Relaxed structures from a DFT study of a Ge vacancy near the interface of pseudomorphic Si0.5Ge0.5 on Si(001)

They can include metastable forms and reference structures, such as a clean host or a free molecule. Learned potentials proposed many of the starting structures, and made any amorphous part.

A periodic cell (Ge119Si360, charge -1, net moment 1 μB), relaxed in HSE06:
479
Lattice="12.174 12.174 0 -12.174 12.174 0 0 0 33.1968" pbc="T T T"
Si -0.583 1.82 0.68
Ge -1.831 5.47 0.673
Ge 1.832 6.669 0.72
Si -6.71 7.968 0.69
Si 5.464 7.968 0.689
Ge -3.059 9.161 0.707
Ge 9.116 9.165 0.704
Ge 0.627 10.309 0.703
Si -7.907 11.575 0.73
Si 4.268 11.573 0.728
Ge -4.268 12.77 0.694
Ge 7.909 12.771 0.694
Si -0.583 13.992 0.678
Si -9.131 15.196 0.737
Si 3.045 15.197 0.735
Si -5.504 16.44 0.674
Si 6.672 16.441 0.675
Ge -1.83 17.646 0.67
Ge 1.834 18.845 0.72
Ge 0.628 22.487 0.705
Ge 0.026 0.024 2.12
Ge -1.177 3.628 2.108
Si 2.411 4.815 2.117
Ge -6.1 6.113 2.057
Ge 6.072 6.112 2.054
Ge -2.388 7.316 2.138
Si 1.228 8.495 2.13
Si -7.281 9.766 2.098
Si 4.894 9.765 2.097
Si -3.698 10.961 2.13
Si 8.48 10.964 2.131
Ge 0.025 12.194 2.114
Si -8.523 13.382 2.117
Si 3.654 13.381 2.113
Ge -4.929 14.627 2.113
Ge 7.251 14.628 2.113
Ge -1.177 15.802 2.103
Si 2.416 16.991 2.116
Ge -2.388 19.494 2.134
Si 1.23 20.673 2.128
Si 0.627 4.257 3.531
Ge 4.227 5.476 3.504
Ge -4.277 6.732 3.538
Si -0.535 7.875 3.526
Ge 3.06 9.149 3.512
Ge -9.115 9.156 3.513
Si -5.495 10.362 3.515
Si 6.68 10.366 3.512
Ge -1.858 11.554 3.511
Ge 10.316 11.561 3.517
Si -10.309 12.79 3.525
Si 1.866 12.789 3.515
Si -6.734 13.962 3.525
Si 5.445 13.964 3.52
Ge -3.05 15.217 3.525
Ge 9.125 15.218 3.533
Si 0.629 16.434 3.522
Ge 4.231 17.653 3.507
Ge -4.278 18.907 3.53
Si -0.536 20.056 3.522
Si 0.029 6.063 4.901
Si 3.65 7.306 4.909
Si -4.891 8.567 4.906
Si 7.281 8.568 4.898
Ge -1.182 9.697 4.91
Si -9.706 11.007 4.916
Si 2.472 11.005 4.905
Si -6.099 12.167 4.905
Si 6.08 12.172 4.903
Ge 1.225 14.601 4.942
Ge -7.315 15.794 4.948
Ge 4.865 15.792 4.945
Si 0.027 18.242 4.888
Si 3.65 19.488 4.907
Ge -1.177 21.878 4.911
Ge 1.224 2.429 4.958
Ge -3.678 4.875 4.98
Ge -2.453 13.384 4.994
Ge 9.72 13.389 5.007
Ge -3.678 17.051 4.968
Ge 1.852 6.658 6.327
Ge -6.701 7.911 6.307
Ge 5.477 7.902 6.302
Ge -3.055 9.095 6.333
Ge 0.649 10.417 6.33
Si -7.908 11.595 6.293
Si 4.268 11.599 6.281
Si -4.333 12.788 6.328
Si 7.839 12.795 6.342
Ge -1.776 17.652 6.346
Ge 1.847 18.841 6.313
Ge -3.055 21.271 6.32
Ge 0.648 22.591 6.348
Si -0.599 1.816 6.392
Si 3.04 3.056 6.38
Ge -1.776 5.479 6.363
Si -0.6 13.991 6.372
Si 3.04 15.228 6.364
Si -5.491 16.395 6.356
Si 6.681 16.394 6.368
Si -1.18 3.626 7.744
Ge 1.204 8.526 7.744
Ge -7.323 9.782 7.73
Ge 4.852 9.781 7.709
Ge -3.621 10.997 7.735
Ge 8.549 10.99 7.731
Ge 3.651 13.388 7.747
Si -4.913 14.589 7.708
Si 7.247 14.59 7.736
Si -1.181 15.798 7.722
Si 2.465 17.024 7.736
Si -2.453 19.461 7.748
Si 0.01 0.038 7.799
Si 2.479 4.849 7.769
Si -2.456 7.284 7.77
Si 0.009 12.209 7.772
Ge -8.509 13.39 7.761
Ge -6.076 18.224 7.768
Ge 6.075 18.226 7.767
Ge 1.196 20.691 7.754
Si -4.257 6.697 9.135
Si -1.783 11.569 9.142
Ge -3.053 15.187 9.065
Ge 9.123 15.187 9.092
Ge 0.642 16.412 9.142
Si -4.225 18.861 9.131
Ge 0.638 4.242 9.175
Si 4.267 5.441 9.174
Ge -0.649 7.915 9.193
Ge 3.032 9.159 9.193
Ge -5.466 10.387 9.177
Ge 6.703 10.365 9.164
Si 10.384 11.54 9.151
Si -10.349 12.795 9.174
Si 1.805 12.799 9.154
Si -6.675 14.047 9.156
Si 5.463 14.043 9.167
Si 4.232 17.612 9.16
Ge -0.659 20.053 9.193
Ge 3.027 21.315 9.206
Ge -3.677 4.868 10.53
Si 2.386 11.014 10.537
Ge -3.569 17.056 10.525
Si 1.29 2.42 10.589
Si 0.033 6.085 10.572
Ge 3.667 7.269 10.592
Ge -4.875 8.495 10.581
Ge 7.331 8.488 10.57
Si -1.267 9.774 10.557
Si -9.759 11.005 10.553
Ge 6.104 12.235 10.587
Ge -6.023 12.273 10.609
Ge -2.36 13.396 10.556
Ge 9.745 13.35 10.561
Si 1.208 14.573 10.562
Si -7.29 15.819 10.563
Si 4.786 15.812 10.561
Si -0.032 18.202 10.57
Ge 3.621 19.407 10.612
Si -1.254 21.913 10.559
Ge 0.546 10.462 11.947
Ge 0.595 22.529 11.944
Ge -0.556 1.806 11.977
Ge -1.814 5.496 11.95
Si 1.815 6.667 11.975
Si -6.71 7.867 11.977
Si 5.507 7.879 11.978
Si -3.059 9.199 11.965
Ge -7.932 11.624 11.958
Ge 4.2 11.612 11.958
Si -4.159 12.846 12.017
Si 7.946 12.765 12.017
Si -9.087 15.241 11.968
Si 2.97 15.219 11.962
Ge -5.417 16.401 11.958
Ge 6.637 16.379 11.96
Si 1.747 18.761 11.972
Si -3.013 21.279 11.973
Ge -0.663 14.347 12.053
Ge -1.667 17.271 12.066
Ge 1.183 8.536 13.328
Ge -7.288 9.729 13.342
Ge 4.886 9.729 13.337
Si -0.076 12.327 13.337
Ge -2.422 19.347 13.305
Ge 1.198 20.631 13.343
Ge -1.215 3.657 13.411
Si 2.444 4.869 13.364
Ge -2.532 7.337 13.366
Si 8.594 10.938 13.351
Si -3.597 11.009 13.36
Si -12.142 12.16 13.391
Si 3.612 13.443 13.355
Si -8.406 13.481 13.363
Si 7.326 14.578 13.377
Si -4.505 14.714 13.403
Si 2.101 16.909 13.389
Ge -6.082 18.244 13.416
Ge 5.934 18.204 13.422
Ge -10.269 12.815 14.735
Ge 1.781 12.812 14.74
Si 0.07 16.26 14.732
Si 0.645 4.281 14.756
Si 4.233 5.459 14.789
Si -4.344 6.642 14.78
Ge -0.662 7.956 14.797
Ge 3.048 9.084 14.787
Ge -5.43 10.391 14.76
Ge 6.748 10.376 14.765
Si -1.8 11.603 14.752
Si 10.384 11.555 14.752
Ge 5.46 14.003 14.769
Ge -6.49 14.08 14.751
Si 9.092 15.234 14.774
Si -2.548 15.424 14.787
Si 4.011 17.557 14.771
Si -4.219 18.825 14.787
Ge -0.66 20.086 14.8
Ge 3.052 21.239 14.782
Ge 1.239 2.472 16.185
Si -3.683 4.861 16.156
Ge 0.005 6.078 16.184
Si 3.656 7.254 16.188
Ge -4.875 8.494 16.182
Ge 7.333 8.485 16.179
Si -1.236 9.81 16.175
Ge -9.718 10.951 16.192
Ge 2.422 10.964 16.187
Si -6.056 12.205 16.181
Si 6.079 12.177 16.186
Ge -2.404 13.445 16.162
Ge 9.727 13.388 16.151
Ge 1.133 14.656 16.186
Si 4.814 15.842 16.162
Si -7.266 15.855 16.166
Si -3.585 17.041 16.174
Ge -0.049 18.185 16.183
Si 3.616 19.397 16.181
Si -1.229 21.946 16.178
Si -1.866 5.459 17.544
Si -6.742 7.88 17.545
Si -5.44 16.444 17.521
Si 6.657 16.446 17.516
Si -0.612 1.832 17.563
Si 1.849 6.695 17.576
Si 5.463 7.894 17.554
Si -3.025 9.148 17.554
Si 0.575 10.35 17.572
Si -7.867 11.583 17.555
Si 4.277 11.571 17.563
Si -4.26 12.804 17.552
Si 7.883 12.78 17.557
Si -0.613 13.968 17.643
Si -9.067 15.231 17.555
Si 3.027 15.236 17.552
Si -1.866 17.674 17.629
Si 1.811 18.839 17.56
Si -3.018 21.325 17.574
Si 0.583 22.526 17.557
Si -0.007 0.005 18.918
Si -1.234 3.652 18.916
Si 2.458 4.865 18.922
Si -2.43 7.306 18.902
Si 1.212 8.522 18.918
Si -7.307 9.73 18.899
Si 4.866 9.731 18.91
Si -3.651 10.969 18.909
Si 8.511 10.965 18.922
Si -8.504 13.396 18.917
Si 3.637 13.398 18.907
Si -4.871 14.623 18.912
Si 7.279 14.623 18.893
Si -1.235 15.825 18.95
Si 2.431 17.04 18.936
Si -6.066 18.255 18.908
Si 6.077 18.255 18.913
Si 1.199 20.687 18.901
Si -0.002 12.15 18.971
Si -2.436 19.51 18.959
Si 0.61 4.258 20.264
Si 4.281 5.476 20.279
Si -4.263 6.701 20.262
Si -0.609 7.901 20.276
Si 3.04 9.135 20.276
Si -5.479 10.341 20.263
Si 6.688 10.343 20.279
Si -1.841 11.555 20.302
Si 10.34 11.575 20.28
Si -10.344 12.787 20.267
Si 1.834 12.777 20.295
Si -6.688 14.007 20.282
Si 5.464 14.01 20.268
Si -3.057 15.217 20.298
Si 9.109 15.22 20.267
Si 0.602 16.434 20.293
Si 4.26 17.652 20.286
Si -4.268 18.885 20.294
Si -0.602 20.095 20.3
Si 3.032 21.308 20.258
Si 1.214 2.435 21.629
Si -3.657 4.875 21.628
Si 0.004 6.079 21.634
Si 3.657 7.306 21.632
Si -4.869 8.521 21.631
Si -1.225 9.724 21.644
Si -9.744 10.958 21.627
Si 2.44 10.953 21.65
Si -6.087 12.169 21.628
Si 6.077 12.179 21.627
Si 9.726 13.399 21.635
Si 1.215 14.607 21.646
Si -7.3 15.827 21.646
Si 4.866 15.828 21.644
Si -3.658 17.051 21.647
Si 3.648 19.487 21.63
Si -1.22 21.925 21.644
Si 7.295 8.529 21.653
Si -2.446 13.388 21.652
Si 0.002 18.263 21.651
Si -0.615 1.83 22.991
Si 3.039 3.045 22.993
Si -1.828 5.475 22.991
Si 1.829 6.694 22.992
Si -6.698 7.917 22.99
Si 5.471 7.917 23.007
Si -3.048 9.121 23.003
Si 9.129 9.134 23.003
Si 0.604 10.345 22.998
Si -7.916 11.565 22.987
Si 4.263 11.567 23.003
Si -4.269 12.774 23.004
Si 7.903 12.783 22.994
Si -0.614 13.999 23.003
Si 3.04 15.219 23.003
Si -5.479 16.438 23.009
Si 6.695 16.438 22.996
Si -1.828 17.655 23.004
Si 1.829 18.876 23.001
Si 0.607 22.532 22.999
Si -8.525 13.392 24.35
Si -0.004 0.008 24.357
Si -1.22 3.653 24.355
Si 2.434 4.87 24.356
Si -6.09 6.09 24.355
Si 6.083 6.09 24.365
Si -2.437 7.296 24.359
Si 1.216 8.519 24.356
Si -7.306 9.741 24.351
Si 4.868 9.742 24.364
Si -3.656 10.95 24.361
Si 8.517 10.96 24.359
Si -0.005 12.171 24.36
Si 3.65 13.393 24.36
Si -4.872 14.606 24.361
Si 7.303 14.61 24.355
Si -1.219 15.827 24.362
Si 2.435 17.048 24.36
Si -2.436 19.481 24.363
Si 1.215 20.702 24.357
Si 0.606 4.266 25.716
Si 4.257 5.477 25.72
Si -4.263 6.691 25.719
Si -0.611 7.912 25.718
Si -9.131 9.134 25.713
Si 3.039 9.132 25.717
Si -5.483 10.344 25.717
Si 6.694 10.347 25.721
Si -1.831 11.563 25.721
Si 10.344 11.569 25.718
Si -10.35 12.79 25.713
Si 1.823 12.786 25.717
Si -6.7 13.999 25.715
Si 5.478 14.001 25.716
Si -3.045 15.214 25.721
Si 9.13 15.215 25.717
Si 0.607 16.441 25.719
Si 4.261 17.652 25.718
Si -4.261 18.869 25.722
Si -0.61 20.092 25.721
Si 1.218 2.442 27.075
Si -3.654 4.864 27.079
Si -0.002 6.089 27.081
Si 3.646 7.304 27.074
Si -4.873 8.518 27.076
Si 7.303 8.521 27.081
Si -1.221 9.738 27.081
Si -9.74 10.962 27.069
Si 2.432 10.96 27.074
Si -6.091 12.173 27.073
Si 6.085 12.175 27.076
Si -2.436 13.39 27.083
Si 9.739 13.392 27.082
Si 1.217 14.614 27.076
Si -7.305 15.824 27.077
Si 4.871 15.826 27.077
Si -3.653 17.04 27.081
Si -0.002 18.266 27.081
Si 3.648 19.48 27.072
Si -1.221 21.918 27.08
Si -0.604 1.829 28.437
Si 3.044 3.048 28.438
Si -1.829 5.476 28.439
Si 1.824 6.701 28.44
Si -6.7 7.906 28.431
Si 5.473 7.906 28.432
Si -3.05 9.131 28.44
Si 9.126 9.133 28.442
Si 0.609 10.353 28.434
Si -7.917 11.567 28.433
Si 4.258 11.567 28.433
Si -4.268 12.781 28.437
Si 7.908 12.783 28.438
Si -0.605 14.002 28.438
Si 3.045 15.221 28.436
Si -5.48 16.429 28.441
Si 6.696 16.428 28.442
Si -1.827 17.651 28.44
Si 1.826 18.876 28.439
Si 0.612 22.529 28.432
Si -1.214 3.651 29.8
Si 2.439 4.875 29.798
Si 6.079 6.081 29.795
Si -2.446 7.301 29.797
Si 1.217 8.532 29.796
Si -7.307 9.734 29.783
Si 4.867 9.735 29.784
Si -3.657 10.96 29.8
Si 8.519 10.962 29.801
Si -12.161 12.18 29.797
Si 0.011 12.178 29.798
Si -8.525 13.393 29.795
Si 3.65 13.392 29.795
Si -4.876 14.601 29.804
Si 7.299 14.601 29.805
Si -1.214 15.825 29.801
Si 2.44 17.049 29.797
Si 6.079 18.255 29.795
Si -2.444 19.477 29.798
Si 1.219 20.708 29.794
Si -0.615 7.918 31.143
Si -5.492 10.348 31.15
Si 6.683 10.349 31.149
Si -1.819 11.573 31.147
Si 10.357 11.575 31.146
Si -0.612 20.093 31.143
Si 0.62 4.254 31.156
Si 4.259 5.48 31.17
Si -4.276 6.694 31.157
Si -9.124 9.135 31.155
Si 3.049 9.134 31.155
Si -10.336 12.781 31.17
Si 1.837 12.78 31.169
Si -6.71 14.002 31.165
Si 5.465 14.001 31.166
Si -3.043 15.21 31.156
Si 9.132 15.21 31.156
Si 0.621 16.428 31.155
Si 4.26 17.653 31.17
Si -4.276 18.869 31.156
Si 1.238 2.436 32.532
Si -3.689 4.853 32.503
Si 0.005 6.091 32.484
Si 3.668 7.319 32.52
Si -4.897 8.523 32.51
Si 7.278 8.524 32.509
Si -1.22 9.745 32.496
Si -9.699 10.959 32.528
Si 2.474 10.957 32.527
Si -6.12 12.164 32.512
Si 6.056 12.164 32.513
Si -2.407 13.394 32.517
Si 9.77 13.395 32.518
Si 1.238 14.609 32.532
Si -7.33 15.821 32.538
Si 4.846 15.821 32.537
Si -3.69 17.027 32.502
Si 0.007 18.266 32.484
Si 3.67 19.493 32.52
Si -1.217 21.922 32.495

A periodic cell (Ge119Si360, charge -2), relaxed in HSE06:
479
Lattice="12.174 12.174 0 -12.174 12.174 0 0 0 33.1968" pbc="T T T"
Si -0.578 1.82 0.681
Ge -1.826 5.473 0.675
Ge 1.839 6.67 0.726
Si -6.704 7.974 0.698
Si 5.469 7.969 0.694
Ge -3.054 9.166 0.712
Ge 9.12 9.164 0.708
Ge 0.634 10.31 0.712
Si -7.9 11.578 0.736
Si 4.271 11.575 0.733
Ge -4.262 12.774 0.699
Ge 7.912 12.773 0.697
Si -0.579 13.994 0.682
Si -9.123 15.198 0.741
Si 3.048 15.199 0.74
Si -5.497 16.443 0.677
Si 6.677 16.448 0.681
Ge -1.826 17.647 0.674
Ge 1.838 18.846 0.724
Ge 0.633 22.488 0.707
Ge -1.168 3.631 2.109
Si 2.426 4.817 2.125
Ge -6.09 6.121 2.067
Ge 6.082 6.114 2.061
Ge -2.379 7.321 2.142
Si 1.241 8.496 2.14
Si -7.27 9.773 2.109
Si 4.9 9.767 2.103
Si -3.688 10.968 2.137
Si 8.486 10.964 2.134
Ge -12.14 12.199 2.122
Ge 0.031 12.198 2.121
Si -8.509 13.388 2.125
Si 3.658 13.384 2.119
Ge -4.917 14.633 2.119
Ge 7.255 14.632 2.116
Ge -1.169 15.805 2.11
Si 2.422 16.994 2.123
Ge -2.38 19.495 2.14
Si 1.237 20.675 2.134
Ge -3.04 3.048 3.532
Si 0.638 4.261 3.532
Ge 4.244 5.475 3.518
Ge -4.265 6.746 3.549
Si -0.526 7.881 3.533
Ge 3.074 9.147 3.529
Ge -9.107 9.158 3.521
Si -5.482 10.376 3.529
Si 6.688 10.366 3.517
Ge -1.85 11.562 3.523
Ge 10.325 11.559 3.519
Si -10.298 12.796 3.525
Si 1.872 12.793 3.524
Si -6.717 13.971 3.537
Si 5.449 13.969 3.526
Ge -3.039 15.221 3.537
Si 0.636 16.436 3.533
Ge 4.238 17.657 3.513
Ge -4.266 18.906 3.54
Si -0.527 20.057 3.53
Si 0.041 6.067 4.902
Si 3.675 7.303 4.928
Si -4.872 8.586 4.923
Si 7.293 8.569 4.906
Ge -1.171 9.703 4.919
Si -9.692 11.017 4.917
Si 2.476 11.009 4.914
Si -6.073 12.185 4.924
Si 6.089 12.175 4.904
Si 0.037 18.245 4.901
Si 3.659 19.49 4.917
Ge -1.17 21.879 4.92
Ge 1.24 2.434 4.96
Ge -3.667 4.88 4.978
Ge -2.438 13.392 5.011
Ge 9.733 13.391 5.003
Ge 1.233 14.605 4.956
Ge -7.288 15.799 4.971
Ge 4.869 15.796 4.954
Ge -3.661 17.054 4.984
Ge 1.863 6.661 6.332
Ge -6.687 7.92 6.309
Ge 5.508 7.891 6.329
Ge 0.654 10.424 6.346
Si -7.891 11.609 6.293
Si 4.277 11.6 6.282
Si 7.854 12.796 6.336
Ge 1.857 18.841 6.329
Ge -3.046 21.268 6.333
Ge 0.66 22.603 6.345
Si -0.587 1.824 6.389
Si 3.055 3.061 6.387
Ge -1.767 5.485 6.361
Ge -3.036 9.123 6.361
Si -4.307 12.807 6.364
Si -0.587 13.998 6.395
Si 3.045 15.235 6.38
Si -5.46 16.395 6.39
Si 6.694 16.399 6.366
Ge -1.76 17.654 6.369
Si -1.167 3.634 7.741
Ge 1.214 8.527 7.749
Ge -7.3 9.799 7.725
Ge 4.862 9.781 7.708
Ge 8.559 10.995 7.732
Si 7.269 14.592 7.726
Si 0.023 0.05 7.798
Si 2.494 4.854 7.773
Si -2.446 7.287 7.77
Ge -3.583 11.031 7.784
Si 0.02 12.216 7.797
Ge -8.49 13.399 7.769
Ge 3.666 13.388 7.752
Si -4.866 14.605 7.766
Si -1.16 15.806 7.753
Si 2.464 17.025 7.764
Ge -6.028 18.219 7.815
Ge 6.089 18.232 7.764
Si -2.441 19.462 7.771
Ge 1.215 20.709 7.752
Si -4.246 6.703 9.134
Si 10.393 11.556 9.149
Ge -2.997 15.207 9.149
Ge 9.136 15.197 9.089
Ge 0.65 4.246 9.175
Si 4.284 5.44 9.183
Ge -0.642 7.914 9.192
Ge -9.123 9.163 9.194
Ge 3.048 9.154 9.193
Ge -5.45 10.394 9.184
Ge 6.709 10.37 9.161
Si -1.75 11.618 9.221
Si -10.336 12.803 9.176
Si 1.827 12.795 9.164
Si 5.491 14.044 9.153
Si -6.657 14.051 9.173
Ge 0.644 16.415 9.194
Si 4.251 17.621 9.158
Si -4.169 18.838 9.208
Ge -0.64 20.083 9.189
Ge -3.662 4.877 10.529
Si 2.403 11 10.541
Si 4.829 15.814 10.539
Si 1.299 2.425 10.591
Si 0.043 6.086 10.574
Ge 3.677 7.265 10.598
Ge -4.855 8.502 10.583
Ge 7.332 8.501 10.575
Si -1.252 9.764 10.566
Si -9.749 11.013 10.553
Ge 6.111 12.239 10.585
Ge -6.005 12.273 10.621
Ge 9.75 13.363 10.561
Si 1.259 14.561 10.59
Si -7.274 15.825 10.576
Si 0.011 18.263 10.58
Ge 3.66 19.438 10.591
Si -1.248 21.938 10.559
Ge -2.293 13.456 10.692
Ge -3.479 17.052 10.664
Ge 0.582 10.38 11.946
Si 3.034 15.236 11.942
Ge 0.603 22.534 11.946
Ge -0.55 1.812 11.978
Ge -1.803 5.5 11.952
Si 1.83 6.639 11.978
Si -6.689 7.879 11.975
Si 5.511 7.881 11.985
Si -3.046 9.198 11.971
Si 9.139 9.185 11.967
Ge -7.923 11.622 11.963
Ge 4.211 11.614 11.96
Si 7.941 12.798 12.016
Si -9.077 15.232 11.975
Ge -5.412 16.399 11.991
Ge 6.653 16.398 11.957
Si 1.813 18.788 11.95
Si -4.158 12.846 12.051
Ge -0.469 14.24 12.229
Ge -1.562 17.514 12.219
Ge 1.202 8.487 13.341
Ge -7.289 9.726 13.346
Ge 4.886 9.73 13.341
Si 3.612 13.443 13.35
Si 2.088 16.903 13.327
Ge -2.452 19.503 13.341
Ge 1.191 20.629 13.339
Ge -1.216 3.658 13.414
Si 2.449 4.851 13.372
Ge -2.531 7.334 13.371
Si -3.593 10.998 13.374
Si 8.575 10.985 13.358
Si -12.154 12.16 13.391
Si -0.006 12.185 13.373
Si -8.432 13.463 13.373
Si 7.319 14.598 13.378
Si -4.588 14.684 13.443
Ge 5.925 18.209 13.42
Ge -6.085 18.251 13.43
Si -0.279 16.144 14.099
Ge -10.29 12.804 14.74
Si 3.982 17.549 14.734
Si 0.642 4.275 14.761
Si 4.23 5.452 14.799
Si -4.352 6.641 14.776
Ge -0.662 7.945 14.803
Ge 3.054 9.074 14.796
Ge -5.435 10.385 14.766
Ge 6.74 10.381 14.771
Si -1.796 11.582 14.766
Si 10.374 11.567 14.756
Ge 1.803 12.801 14.769
Ge 5.453 14.007 14.765
Ge -6.546 14.055 14.773
Si 9.087 15.241 14.775
Si -2.681 15.372 14.8
Si -4.226 18.836 14.797
Ge -0.652 20.105 14.834
Ge 3.044 21.233 14.777
Ge 0.996 14.768 15.97
Ge -0.096 18.016 15.964
Si 4.772 15.842 16.144
Ge 1.225 2.464 16.191
Si -3.701 4.861 16.156
Ge -0.004 6.068 16.191
Si 3.653 7.245 16.196
Ge -4.893 8.483 16.184
Ge 7.32 8.489 16.188
Si -1.246 9.793 16.186
Ge -9.733 10.939 16.192
Ge 2.433 10.952 16.198
Si -6.08 12.186 16.194
Si 6.067 12.182 16.186
Ge -2.443 13.419 16.171
Ge 9.716 13.395 16.153
Si -7.292 15.845 16.179
Si -3.631 17.028 16.179
Si 3.582 19.373 16.163
Si -1.233 21.967 16.186
Si 2.917 15.226 17.447
Si -1.882 5.452 17.546
Si -6.774 7.863 17.531
Si -5.472 16.446 17.53
Si 6.625 16.438 17.501
Si 1.715 18.781 17.453
Si -0.625 1.829 17.569
Si 1.839 6.692 17.58
Si 5.454 7.894 17.564
Si -3.04 9.134 17.559
Si 0.571 10.348 17.572
Si -7.888 11.568 17.561
Si 4.273 11.569 17.573
Si -4.282 12.779 17.56
Si 7.873 12.778 17.556
Si -0.605 13.987 17.575
Si -9.088 15.225 17.565
Si -1.853 17.658 17.561
Si -3.022 21.323 17.572
Si 0.571 22.526 17.565
Si 1.172 20.639 18.848
Si -1.249 3.648 18.919
Si 2.442 4.862 18.929
Si -2.444 7.296 18.906
Si 1.202 8.521 18.919
Si -7.329 9.711 18.895
Si 4.859 9.731 18.919
Si -3.671 10.952 18.916
Si 8.503 10.961 18.92
Si -0.018 12.172 18.935
Si 12.16 12.178 18.924
Si -8.516 13.388 18.92
Si 3.59 13.423 18.855
Si -4.884 14.615 18.906
Si 7.258 14.622 18.884
Si -1.247 15.819 18.909
Si 2.392 17.028 18.871
Si 6.056 18.246 18.902
Si -6.086 18.253 18.918
Si -2.435 19.481 18.92
Si 5.425 14.013 20.236
Si 4.219 17.637 20.246
Si 2.999 21.277 20.227
Si 0.595 4.255 20.268
Si 4.264 5.475 20.287
Si -4.283 6.691 20.257
Si -0.62 7.897 20.276
Si 3.029 9.134 20.278
Si -5.5 10.324 20.263
Si 6.682 10.34 20.281
Si -1.847 11.558 20.282
Si 10.329 11.571 20.279
Si -10.355 12.782 20.271
Si 1.815 12.779 20.272
Si -6.698 14.002 20.279
Si -3.06 15.215 20.276
Si 9.089 15.215 20.263
Si 0.584 16.428 20.26
Si -4.266 18.878 20.276
Si -0.616 20.081 20.276
Si 1.204 2.431 21.632
Si -3.673 4.87 21.626
Si -0.008 6.077 21.637
Si 3.645 7.305 21.636
Si -4.884 8.51 21.63
Si 7.294 8.52 21.643
Si -1.234 9.729 21.634
Si -9.759 10.935 21.61
Si 2.425 10.96 21.637
Si -6.1 12.16 21.623
Si 6.055 12.185 21.608
Si -2.456 13.387 21.637
Si 9.712 13.396 21.631
Si 1.2 14.608 21.626
Si -7.31 15.822 21.645
Si 4.842 15.827 21.621
Si -3.664 17.044 21.633
Si -0.009 18.252 21.631
Si 3.629 19.47 21.609
Si -1.228 21.912 21.63
Si -0.627 1.827 22.989
Si 3.03 3.041 22.994
Si -1.841 5.472 22.989
Si 1.818 6.693 22.996
Si -6.718 7.903 22.978
Si 5.468 7.913 23.001
Si -3.058 9.119 22.994
Si 9.123 9.128 22.996
Si 0.594 10.345 22.991
Si -7.932 11.551 22.975
Si 4.25 11.567 22.993
Si -4.277 12.77 22.994
Si 7.884 12.783 22.982
Si -0.623 13.997 22.991
Si 3.024 15.216 22.989
Si -5.484 16.435 23
Si 6.674 16.434 22.983
Si -1.835 17.65 22.993
Si 1.815 18.866 22.988
Si 0.596 22.522 22.989
Si -7.316 9.732 24.342
Si 8.506 10.959 24.347
Si 12.161 12.175 24.349
Si -8.534 13.381 24.342
Si 7.289 14.61 24.347
Si 6.071 18.258 24.348
Si 1.207 20.694 24.348
Si -1.229 3.651 24.354
Si 2.427 4.867 24.356
Si 6.079 6.086 24.36
Si -2.445 7.297 24.355
Si 1.207 8.521 24.353
Si 4.862 9.742 24.355
Si -3.663 10.948 24.355
Si -0.013 12.172 24.353
Si 3.64 13.394 24.351
Si -4.878 14.601 24.353
Si -1.227 15.824 24.354
Si 2.425 17.043 24.351
Si -2.441 19.475 24.356
Si 0.599 4.264 25.715
Si 4.253 5.474 25.717
Si -4.273 6.688 25.712
Si -0.618 7.912 25.716
Si 3.035 9.132 25.712
Si -5.491 10.339 25.709
Si 6.688 10.345 25.715
Si -1.837 11.561 25.716
Si 10.334 11.567 25.711
Si -10.359 12.785 25.708
Si 1.816 12.785 25.711
Si -6.707 13.993 25.706
Si 5.468 14 25.711
Si -3.05 15.211 25.715
Si 9.119 15.214 25.712
Si 0.6 16.437 25.714
Si 4.251 17.648 25.713
Si -4.266 18.866 25.718
Si -0.616 20.088 25.716
Si 3.034 21.303 25.707
Si 1.213 2.439 27.072
Si -3.66 4.864 27.076
Si -0.006 6.089 27.079
Si 3.644 7.304 27.071
Si -4.878 8.516 27.073
Si 7.3 8.52 27.075
Si -1.225 9.739 27.079
Si -9.745 10.958 27.066
Si 2.429 10.96 27.07
Si -6.095 12.168 27.068
Si 6.08 12.174 27.071
Si -2.44 13.388 27.079
Si 9.733 13.391 27.077
Si 1.213 14.613 27.074
Si -7.308 15.819 27.072
Si 4.866 15.824 27.075
Si -3.657 17.037 27.077
Si -0.005 18.263 27.078
Si 3.643 19.477 27.069
Si -1.226 21.916 27.075
Si -0.609 1.827 28.435
Si 3.041 3.045 28.435
Si -1.832 5.476 28.438
Si 1.822 6.7 28.439
Si -6.704 7.905 28.429
Si 5.471 7.906 28.43
Si -3.054 9.13 28.438
Si 9.123 9.132 28.439
Si 0.607 10.353 28.432
Si -7.92 11.565 28.43
Si 4.255 11.566 28.432
Si -4.271 12.779 28.434
Si 7.904 12.782 28.436
Si -0.608 14 28.437
Si 3.041 15.22 28.436
Si -5.482 16.426 28.437
Si 6.691 16.428 28.44
Si -1.83 17.649 28.438
Si 1.823 18.874 28.438
Si 0.607 22.528 28.429
Si -1.214 3.651 29.8
Si 2.44 4.875 29.797
Si 6.079 6.08 29.793
Si -2.445 7.302 29.797
Si 1.218 8.532 29.796
Si -7.307 9.734 29.783
Si 4.867 9.735 29.784
Si -3.657 10.96 29.8
Si 8.518 10.962 29.8
Si -12.162 12.179 29.796
Si 0.012 12.178 29.798
Si -8.524 13.392 29.793
Si 3.65 13.393 29.796
Si -4.876 14.6 29.803
Si 7.298 14.602 29.805
Si -1.214 15.825 29.8
Si 2.44 17.05 29.798
Si 6.079 18.256 29.796
Si -2.444 19.476 29.796
Si 1.218 20.708 29.794
Si -0.613 7.919 31.145
Si -1.817 11.573 31.149
Si 10.357 11.574 31.147
Si -0.612 20.093 31.144
Si 0.622 4.254 31.157
Si 4.261 5.48 31.17
Si -4.276 6.696 31.159
Si -9.123 9.136 31.157
Si 3.05 9.134 31.157
Si -5.491 10.349 31.151
Si 6.683 10.349 31.151
Si -10.335 12.781 31.17
Si 1.838 12.781 31.171
Si -6.709 14.002 31.166
Si 5.465 14.003 31.169
Si -3.042 15.21 31.155
Si 9.132 15.211 31.157
Si 0.621 16.429 31.157
Si 4.261 17.656 31.172
Si -4.276 18.869 31.156
Si 1.243 2.436 32.535
Si -3.686 4.855 32.505
Si 0.011 6.092 32.488
Si 3.673 7.32 32.523
Si -4.893 8.526 32.514
Si 7.281 8.524 32.511
Si -1.214 9.747 32.5
Si -9.694 10.961 32.531
Si 2.478 10.959 32.53
Si -6.115 12.166 32.515
Si 6.058 12.165 32.515
Si -2.403 13.396 32.519
Si 9.772 13.396 32.519
Si 1.241 14.611 32.535
Si -7.324 15.823 32.539
Si 4.849 15.825 32.542
Si -3.685 17.029 32.503
Si 0.01 18.267 32.486
Si 3.674 19.497 32.525
Si -1.214 21.922 32.497
